Relaxed crystal structures

KNaTeO3 (P-3), relaxed in r2SCAN:
{"group": "P-3", "cell": {"a": 5.969, "c": 6.681}, "sites": [["Na", "1a", 0, 0, 0], ["Na", "1b", 0, 0, 0.5], ["K", "2d", "1/3", "2/3", 0.1229], ["Te", "2d", "1/3", "2/3", 0.6328], ["O", "6g", 0.1302, 0.3512, 0.7605]]}

CsKTeO3 (P-3m1), relaxed in r2SCAN:
{"group": "P-3m1", "cell": {"a": 6.436, "c": 7.563}, "sites": [["Cs", "2d", "1/3", "2/3", 0.1382], ["K", "1a", 0, 0, 0], ["K", "1b", 0, 0, 0.5], ["Te", "2d", "1/3", "2/3", 0.6515], ["O", "6i", 0.1842, 0.8158, 0.7621]]}
